Relaxed surfaces of SnSi2Ge (Pna21)

Miller indices refer to the conventional cell with roughly a = 7.0 Å, b = 8.2 Å, c = 6.7 Å. A slab's termination, or an adsorbate's site, needn't be the most stable one. Unless it was free, the lattice is the bulk crystal's, which may come from another functional.

A (100) slab (8 Ge, 16 Si and 8 Sn atoms), relaxed in r2SCAN:
32
Lattice="6.7183 0 0 0 8.134 0 0 0 26.1869" pbc="T T F"
Si 6.094 7.001 6.95
Ge 5.771 3.198 7.127
Sn 3.694 7.136 7.68
Si 3.592 3.12 7.903
Ge 2.25 5.02 8.236
Si 6.548 5.143 8.338
Sn 6.633 1.004 8.364
Si 2.522 1.158 8.549
Si 5.95 5.187 10.632
Sn 3.348 5.038 10.741
Ge 5.707 0.882 10.837
Si 3.29 1.009 10.807
Ge 2.326 7.216 11.842
Sn 6.69 3.059 11.918
Si 6.629 7.067 11.896
Si 2.568 2.893 12.028
Si 5.927 6.96 14.159
Si 3.27 3 14.291
Ge 5.685 3.149 14.345
Sn 3.331 7.126 14.269
Ge 2.347 4.949 15.35
Sn 6.707 0.971 15.446
Si 6.649 5.076 15.38
Si 2.59 1.12 15.555
Si 5.881 5.225 17.638
Si 3.188 1.076 17.849
Sn 3.274 5.071 17.823
Ge 5.609 0.953 17.951
Si 0.233 7.187 18.283
Sn 0.335 3.069 18.507
Ge 2.412 7.265 19.06
Si 2.734 2.934 19.237

A (010) slab (8 Ge, 16 Si and 8 Sn atoms), relaxed in r2SCAN:
32
Lattice="6.7183 0 0 0 7.0065 0 0 0 28.7696" pbc="T T F"
Ge 5.697 3.262 6.87
Si 2.634 0.661 7.263
Sn 0.147 1.07 7.683
Si 3.598 2.686 7.788
Si 2.565 4.258 9.133
Si 3.288 6.497 9.217
Sn 6.694 4.057 9.268
Ge 5.691 6.512 9.426
Ge 2.353 0.482 11.192
Sn 3.339 2.918 11.285
Si 6.655 0.549 11.382
Si 5.943 2.809 11.452
Si 5.948 6.304 13.246
Si 6.655 4.057 13.328
Sn 3.351 6.436 13.393
Ge 2.351 4.002 13.495
Ge 5.71 3.005 15.275
Sn 6.71 0.571 15.376
Si 3.296 2.949 15.442
Si 2.589 0.703 15.524
Si 2.584 4.197 17.317
Si 3.296 6.457 17.388
Sn 6.698 4.088 17.485
Ge 5.712 6.524 17.578
Ge 2.332 0.494 19.344
Sn 3.335 2.95 19.502
Si 6.647 0.509 19.552
Si 5.924 2.748 19.637
Si 0.239 4.32 20.982
Sn 3.507 5.936 21.086
Si 5.993 6.346 21.507
Ge 2.337 3.745 21.9

A (120) slab (12 Ge, 24 Si and 12 Sn atoms), relaxed in r2SCAN:
48
Lattice="6.7183 0 0 0 16.2027 0 0 0 22.8073" pbc="T T F"
Ge 2.408 0.004 6.843
Si 2.716 4.263 7.085
Ge 2.406 11.938 7.092
Si 2.705 8.099 7.299
Sn 0.315 4.011 7.793
Sn 0.246 8.164 7.832
Si 0.313 16.136 7.845
Si 0.23 12.191 7.852
Si 5.848 14.188 8.216
Ge 5.598 10.313 8.331
Sn 3.234 14.147 8.329
Sn 3.264 2.033 8.35
Si 3.203 6.111 8.48
Si 3.192 10.098 8.459
Si 5.875 1.834 8.572
Ge 5.626 6.059 8.669
Ge 2.329 6.044 10.723
Si 2.559 10.279 10.727
Ge 2.332 1.846 10.835
Si 6.629 2.027 10.84
Sn 6.684 10.046 10.815
Sn 6.678 14.209 10.767
Si 6.624 5.984 10.902
Si 2.566 14.188 10.869
Si 5.925 3.991 11.938
Si 3.265 12.194 11.905
Ge 5.691 0.13 11.972
Sn 3.319 3.97 12.04
Sn 3.324 8.133 11.992
Si 3.27 16.152 11.967
Si 5.918 7.9 12.08
Ge 5.688 12.135 12.084
Ge 2.267 12.12 14.139
Si 2.516 0.142 14.235
Si 6.551 8.081 14.349
Si 6.562 12.068 14.328
Sn 6.593 4.032 14.479
Ge 2.239 7.866 14.476
Sn 6.623 16.146 14.457
Si 2.489 3.991 14.591
Si 3.672 2.043 14.963
Si 3.589 5.988 14.956
Sn 3.605 10.015 14.975
Sn 3.674 14.168 15.015
Si 6.064 10.08 15.508
Ge 5.766 6.241 15.715
Si 6.075 13.916 15.722
Ge 5.767 1.972 15.965

A (110) slab (8 Ge, 16 Si and 8 Sn atoms), relaxed in r2SCAN:
32
Lattice="6.7183 0 0 0 10.7356 0 0 0 24.4982" pbc="T T F"
Sn 3.277 2.118 7.299
Sn 0.068 7.007 7.577
Si 5.706 2.196 8.32
Si 3.419 4.639 8.578
Si 2.416 6.753 8.582
Ge 5.852 4.685 8.729
Ge 2.462 0.213 9.168
Si 0.054 0.343 9.296
Ge 5.823 8.791 9.466
Si 3.396 8.669 9.642
Ge 2.416 4.236 10.752
Si 5.945 1.886 10.943
Si 0.011 4.129 10.879
Sn 3.344 1.787 11.129
Sn 0.057 7.973 11.836
Si 2.67 8.161 11.875
Si 6.029 5.557 12.623
Sn 3.416 5.745 12.662
Sn 6.703 1.196 13.369
Si 2.586 1.097 13.555
Si 3.37 9.589 13.619
Ge 5.775 9.482 13.747
Si 0.037 5.049 14.857
Ge 2.464 4.927 15.032
Si 3.413 2.639 15.202
Ge 5.821 2.769 15.33
Ge 2.493 9.033 15.769
Si 5.775 6.965 15.916
Si 0.06 9.08 15.92
Si 2.347 0.787 16.178
Sn 3.427 6.711 16.921
Sn 6.636 0.864 17.199

A (001) slab (8 Ge, 16 Si and 8 Sn atoms), relaxed in r2SCAN with the first 16 atoms held:
32
Lattice="7.0065 0 0 0 8.134 0 0 0 25.3546" pbc="T T F"
Ge 3.018 4.956 10.499
Ge 6.522 7.245 10.499
Si 2.805 1.149 10.737
Si 6.308 2.918 10.737
Si 0.557 1.054 11.444
Si 4.06 3.013 11.444
Sn 0.583 5.05 11.496
Sn 4.086 7.151 11.496
Ge 0.485 0.889 13.858
Ge 3.988 3.178 13.858
Si 0.699 5.216 14.096
Si 4.202 6.985 14.096
Si 2.946 5.121 14.803
Si 6.45 7.08 14.803
Sn 2.92 0.983 14.855
Sn 6.423 3.084 14.855
Ge 1.124 0.887 6.827
Ge 4.628 3.18 6.827
Si 3.727 5.017 8.074
Si 0.224 7.184 8.074
Sn 3.428 1.138 8.155
Sn 6.931 2.929 8.155
Si 1.422 5.133 8.196
Si 4.925 7.068 8.196
Ge 3.242 5.048 17.207
Ge 6.746 7.153 17.207
Si 3.174 0.974 17.536
Si 0.865 1.09 17.474
Si 4.369 2.977 17.474
Si 6.677 3.093 17.536
Sn 0.946 5.162 18.621
Sn 4.45 7.039 18.621

A (210) slab (16 Ge, 32 Si and 16 Sn atoms), relaxed in r2SCAN:
64
Lattice="6.7183 0 0 0 17.7127 0 0 0 26.8563" pbc="T T F"
Sn 6.495 11.673 7.343
Si 5.991 17.475 7.328
Ge 2.333 2.23 7.487
Sn 3.559 17.68 8.015
Ge 5.833 7.165 8.177
Si 2.232 11.785 8.231
Si 0.207 1.645 8.281
Ge 2.344 9.348 8.673
Si 6.654 9.391 8.821
Si 3.692 7.446 9.08
Ge 5.793 13.398 9.347
Si 3.386 13.524 9.335
Sn 6.683 15.928 9.342
Si 2.558 15.769 9.51
Sn 3.347 3.189 9.81
Si 5.964 3.039 9.883
Sn 6.71 5.581 10.195
Si 2.611 5.736 10.36
Si 6.012 10.073 10.952
Sn 3.426 9.887 11.119
Ge 2.33 12.314 11.16
Si 6.644 12.283 11.304
Si 3.293 16.923 11.504
Ge 5.724 17.093 11.536
Ge 2.38 1.48 11.654
Si 6.67 1.638 11.704
Ge 5.745 6.219 12.601
Si 3.322 6.289 12.574
Sn 0.004 8.633 12.961
Si 2.597 8.467 13.109
Si 5.946 13.063 13.401
Sn 3.35 13.251 13.402
Sn 6.71 15.548 13.454
Si 2.587 15.736 13.455
Si 5.956 2.619 13.747
Sn 3.363 2.453 13.895
Si 6.682 4.797 14.282
Ge 2.386 4.867 14.255
Si 3.311 9.448 15.152
Ge 5.739 9.606 15.202
Ge 2.365 11.706 15.32
Si 6.652 11.876 15.352
Si 3.285 16.515 15.552
Sn 0.067 1.199 15.737
Ge 5.689 16.485 15.696
Si 2.652 1.013 15.904
Si 5.971 5.35 16.496
Sn 3.35 5.505 16.662
Sn 6.706 7.897 17.046
Si 2.605 8.047 16.973
Si 5.917 13.029 17.346
Sn 3.324 12.87 17.515
Si 0.027 15.275 17.522
Ge 2.434 15.401 17.509
Si 0.332 3.64 17.776
Si 3.295 1.695 18.035
Ge 5.703 1.738 18.184
Si 3.566 9.441 18.576
Si 5.591 17.013 18.626
Ge 2.474 3.921 18.679
Sn 0.2 11.119 18.841
Ge 5.692 8.856 19.37
Si 2.632 11.324 19.529
Sn 3.136 17.126 19.513

A (201) slab (16 Ge, 32 Si and 16 Sn atoms), relaxed in r2SCAN with the first 32 atoms held:
64
Lattice="8.134 0 0 0 15.1537 0 0 0 25.3449" pbc="T T F"
Si 1.054 5.667 10.246
Si 3.013 13.244 10.246
Sn 5.05 5.701 10.294
Sn 7.151 13.278 10.294
Sn 0.983 1.642 10.813
Si 5.121 1.583 10.812
Sn 3.084 9.219 10.813
Si 7.08 9.16 10.812
Ge 3.178 0.264 11.299
Ge 0.889 7.841 11.299
Si 6.985 0.376 11.598
Si 5.216 7.953 11.598
Si 1.149 4.001 11.913
Si 2.918 11.578 11.913
Ge 4.956 3.691 11.992
Ge 7.245 11.268 11.992
Si 3.013 4.047 13.353
Sn 7.151 4.081 13.4
Si 1.054 11.624 13.353
Sn 5.05 11.658 13.4
Sn 3.084 0.022 13.919
Si 5.121 7.541 13.918
Sn 0.983 7.599 13.919
Si 7.08 15.117 13.918
Ge 3.178 6.221 14.405
Ge 0.889 13.798 14.405
Si 6.985 6.333 14.705
Si 5.216 13.91 14.705
Si 2.918 2.381 15.019
Si 1.149 9.958 15.019
Ge 7.245 2.071 15.099
Ge 4.956 9.648 15.099
Sn 7.677 7.257 7.034
Sn 4.524 14.834 7.034
Sn 3.362 3.524 7.167
Sn 0.705 11.101 7.167
Si 2.014 7.464 7.936
Si 2.053 15.04 7.936
Ge 1.257 2.103 8.02
Ge 2.81 9.68 8.02
Si 7.223 2.916 8.373
Si 4.978 10.493 8.373
Si 5.12 1.897 8.468
Si 7.081 9.474 8.468
Si 2.937 5.558 8.835
Si 1.13 13.135 8.835
Ge 7.244 5.251 8.878
Ge 4.957 12.828 8.878
Si 1.049 2.565 16.448
Si 3.018 10.142 16.448
Sn 5.069 2.568 16.515
Sn 7.132 10.145 16.515
Sn 2.928 5.913 17.108
Si 7.423 6.064 17.058
Sn 1.139 13.49 17.108
Si 4.778 13.641 17.058
Si 5.33 5.073 17.211
Si 6.871 12.649 17.211
Si 2.095 0.709 17.386
Si 1.972 8.286 17.386
Ge 0.889 4.444 18.013
Ge 3.178 12.021 18.013
Ge 4.303 0.614 18.234
Ge 7.898 8.191 18.234

A (011) slab (8 Ge, 16 Si and 8 Sn atoms), relaxed in r2SCAN with the first 12 atoms held:
32
Lattice="7.0065 0 0 0 10.5498 0 0 0 23.8116" pbc="T T F"
Si 6.308 4.716 10.377
Si 4.202 9.991 10.377
Si 4.06 4.34 10.982
Si 6.45 9.614 10.982
Ge 0.485 1.165 11.492
Ge 3.018 6.439 11.492
Sn 2.92 0.602 12.32
Sn 0.583 5.877 12.32
Ge 3.988 2.929 12.949
Ge 6.522 8.204 12.949
Sn 6.423 2.222 13.658
Sn 4.086 7.497 13.658
Sn 2.109 4.982 7.005
Sn 1.395 10.257 7.005
Ge 6.559 1.311 8.115
Ge 3.951 6.586 8.115
Sn 3.81 1.115 8.337
Sn 6.699 6.39 8.337
Si 2.792 3.447 9.178
Si 0.712 8.722 9.178
Si 0.549 2.834 9.726
Si 2.955 8.109 9.726
Si 0.594 4.385 14.471
Si 2.909 9.66 14.471
Si 2.853 3.779 14.927
Si 0.65 9.054 14.927
Si 4.326 0.601 15.667
Si 6.183 5.876 15.667
Si 6.712 0.555 15.758
Si 3.798 5.83 15.758
Ge 2.601 2.001 16.635
Ge 0.902 7.276 16.635

A (101) slab (24 Ge, 48 Si and 24 Sn atoms), relaxed in r2SCAN with the first 38 atoms held:
96
Lattice="8.134 0 0 0 19.4141 0 0 0 28.8839" pbc="T T F"
Si 6.985 8.484 11.577
Si 6.985 18.191 11.577
Si 1.054 4.222 11.989
Sn 5.05 4.24 12.045
Si 1.054 13.929 11.989
Sn 5.05 13.947 12.045
Ge 4.956 1.792 13.011
Si 1.149 2.111 13.035
Ge 4.956 11.499 13.011
Si 1.149 11.818 13.035
Si 7.08 7.351 13.643
Si 7.08 17.058 13.643
Ge 0.889 5.945 13.682
Sn 3.084 7.406 13.663
Ge 0.889 15.653 13.682
Sn 3.084 17.113 13.663
Si 5.216 5.956 14.002
Si 5.216 15.663 14.002
Si 3.013 1.694 14.414
Si 3.013 11.401 14.414
Sn 7.151 1.711 14.47
Sn 7.151 11.418 14.47
Ge 7.245 8.97 15.436
Ge 7.245 18.677 15.436
Si 2.918 9.289 15.459
Si 2.918 18.996 15.459
Ge 3.178 3.417 16.107
Si 5.121 4.822 16.068
Sn 0.983 4.878 16.087
Ge 3.178 13.124 16.107
Si 5.121 14.53 16.068
Sn 0.983 14.585 16.087
Si 6.985 3.427 16.426
Si 6.985 13.134 16.426
Si 1.054 8.872 16.839
Si 1.054 18.579 16.839
Sn 5.05 8.889 16.895
Sn 5.05 18.597 16.895
Sn 4.47 19.105 7.091
Ge 5.155 8.017 7.949
Si 1.189 16.639 7.983
Si 1.99 18.783 8.056
Sn 3.441 12.368 8.395
Sn 3.378 3.184 8.451
Ge 1.247 1.568 8.611
Ge 1.331 10.632 8.61
Ge 4.937 17.003 8.583
Si 1.387 8.14 9.05
Si 5.293 10.428 9.049
Si 5.146 1.273 9.154
Si 7.262 2.247 9.346
Si 7.358 11.531 9.354
Sn 7.173 6.934 9.49
Si 3.385 6.989 9.5
Si 2.923 16.216 9.544
Sn 7.276 16.349 9.594
Ge 7.257 4.359 10.544
Si 2.964 4.771 10.542
Ge 7.26 13.771 10.528
Si 2.935 14.071 10.547
Sn 0.936 0.319 11.138
Si 5.068 0.134 11.222
Ge 3.141 18.099 11.196
Ge 3.143 8.517 11.336
Si 5.091 9.881 11.285
Sn 0.856 10.043 11.269
Ge 4.922 6.397 17.921
Ge 4.85 16.146 17.898
Si 1.044 16.515 17.914
Si 1.137 6.686 17.967
Sn 3.33 2.218 18.417
Ge 1.048 0.904 18.453
Si 7.197 2.331 18.478
Ge 0.913 10.653 18.485
Sn 3.08 12.132 18.551
Si 7.182 12.166 18.565
Si 5.521 0.735 18.871
Si 5.274 10.779 18.894
Si 2.99 6.15 19.371
Si 2.907 16.33 19.365
Sn 7.03 16.25 19.415
Sn 7.088 6.261 19.481
Si 1.919 14.211 19.616
Si 2.951 3.913 20.35
Si 5.171 8.967 20.334
Ge 7.838 13.795 20.352
Ge 6.893 3.752 20.473
Sn 0.97 8.935 20.457
Si 6.663 18.642 20.624
Si 0.906 2.84 20.792
Sn 0.93 0.178 21.012
Si 4.654 0.249 21.083
Ge 3.253 7.784 21.211
Ge 2.997 17.853 21.415
Si 6.924 8.006 21.49
Sn 4.808 2.86 22.123

A (320) slab (24 Ge, 48 Si and 24 Sn atoms), relaxed in r2SCAN:
96
Lattice="6.7183 0 0 0 28.1394 0 0 0 24.7376" pbc="T T F"
Si 5.979 0.457 6.874
Ge 2.269 3 6.891
Sn 0.073 17.132 6.945
Si 3.387 14.623 7.083
Si 6.02 21.346 7.13
Si 6.695 9.954 7.237
Si 2.66 24.292 7.182
Si 3.331 7.493 7.321
Sn 3.577 0.876 7.685
Ge 2.178 9.497 7.74
Sn 3.614 21.947 7.726
Si 0.18 2.347 7.802
Ge 5.543 7.969 7.78
Ge 5.577 14.962 7.812
Sn 0.267 23.646 7.753
Si 2.387 16.503 7.936
Si 6 11.181 9.129
Ge 2.374 13.695 9.124
Sn 3.314 3.933 9.231
Ge 5.774 18.204 9.236
Ge 2.325 20.229 9.217
Sn 0.058 6.238 9.297
Si 2.639 6.487 9.335
Sn 3.406 11.219 9.266
Si 6.706 13.438 9.27
Si 6.638 20.473 9.251
Si 3.276 25.181 9.3
Sn 6.716 27.66 9.274
Si 5.913 3.797 9.361
Si 3.37 18.071 9.384
Ge 5.695 25.192 9.437
Si 2.582 27.439 9.516
Si 5.966 21.674 11.186
Ge 2.386 24.05 11.222
Si 3.329 7.567 11.338
Sn 0 9.959 11.321
Si 5.97 14.468 11.285
Sn 0.018 16.954 11.34
Sn 3.354 21.585 11.316
Si 6.681 23.935 11.293
Si 3.298 0.507 11.436
Ge 5.712 0.697 11.416
Ge 2.348 2.712 11.36
Si 6.653 2.899 11.423
Ge 5.755 7.488 11.448
Si 2.61 9.841 11.4
Sn 3.372 14.664 11.36
Si 2.618 17.142 11.43
Si 5.969 4.116 13.338
Ge 2.396 6.468 13.29
Si 3.294 11.057 13.314
Ge 2.353 13.26 13.322
Si 6.657 13.45 13.301
Si 5.977 24.953 13.308
Sn 3.359 3.998 13.416
Si 6.688 6.389 13.4
Ge 5.708 11.244 13.378
Si 3.322 18.161 13.445
Sn 6.713 20.511 13.422
Sn 3.377 25.142 13.398
Sn 0.013 27.432 13.378
Ge 5.745 18.046 13.516
Si 2.611 27.628 13.453
Si 2.607 20.422 13.552
Si 5.941 14.657 15.222
Ge 2.336 16.904 15.301
Si 5.998 7.469 15.403
Sn 3.417 7.718 15.44
Si 2.553 10.16 15.376
Si 6.635 16.915 15.438
Si 0.011 24.025 15.353
Si 3.347 0.519 15.467
Sn 0.047 2.737 15.472
Sn 6.673 10.023 15.507
Sn 3.357 14.436 15.464
Si 3.279 21.623 15.487
Ge 5.684 21.867 15.52
Ge 2.415 23.892 15.502
Ge 5.733 0.262 15.613
Si 2.641 2.776 15.608
Si 5.746 25.592 16.802
Si 3.539 11.61 16.936
Ge 2.218 27.134 16.925
Ge 5.537 4.459 16.998
Ge 2.183 5.988 16.957
Sn 3.627 18.45 16.984
Sn 0.254 20.149 17.011
Sn 0.217 13.081 17.053
Si 6.69 6.463 17.417
Si 3.335 4.003 17.5
Si 6.019 17.804 17.556
Si 2.661 20.75 17.608
Si 0.027 27.473 17.654
Ge 5.628 10.957 17.846
Sn 3.432 24.964 17.793
Si 2.62 13.5 17.863

A (111) slab (12 Ge, 24 Si and 12 Sn atoms), relaxed in r2SCAN with the first 18 atoms held:
48
Lattice="9.7071 0 0 4.6498 9.4698 0 0 0 26.6467" pbc="T T F"
Ge 10.444 1.791 11.176
Sn 5.467 8.628 11.305
Sn 12.008 6.112 11.688
Si 6.28 1.06 11.894
Ge 7.915 8.054 12.087
Si 8.013 5.666 12.297
Sn 4.829 3.065 12.694
Si 10.125 5.049 13.146
Si 13.458 7.77 13.071
Si 10.542 2.742 13.376
Si 7.413 0.084 13.717
Ge 6.29 4.941 13.835
Si 2.947 2.288 14.323
Sn 7.996 9.192 14.464
Ge 8.819 1.733 14.746
Si 4.885 6.63 14.797
Ge 10.444 8.778 15.341
Sn 10.525 6.145 15.47
Sn 7.501 8.175 7.266
Sn 5.669 2.581 7.4
Ge 8.252 1.388 7.859
Sn 9.3 5.777 8.339
Si 10.043 3.102 8.386
Si 3.925 0.818 8.737
Si 5.414 7.348 8.808
Si 13.14 8.572 8.842
Si 5.495 4.944 9.136
Si 2.362 2.468 9.509
Ge 11.064 7.497 9.635
Si 7.6 4.843 10.174
Sn 7.965 2.307 10.395
Ge 3.709 4.191 10.571
Si 9.543 9.144 10.583
Sn 7.326 3.63 15.89
Si 6.217 8.06 16.066
Ge 3.309 5.559 16.255
Si 3.181 3.154 16.482
Sn 9.606 0.469 16.915
Si 8.787 5.31 17.287
Si 5.298 3.016 17.487
Si 11.759 8.967 17.495
Si 7.203 7.056 17.966
Si 5.261 0.767 18.148
Ge 1.752 2.017 18.208
Si 10.794 4.385 18.17
Ge 5.19 5.507 18.412
Sn 12.375 6.555 18.775
Ge 7.864 9.436 19.136
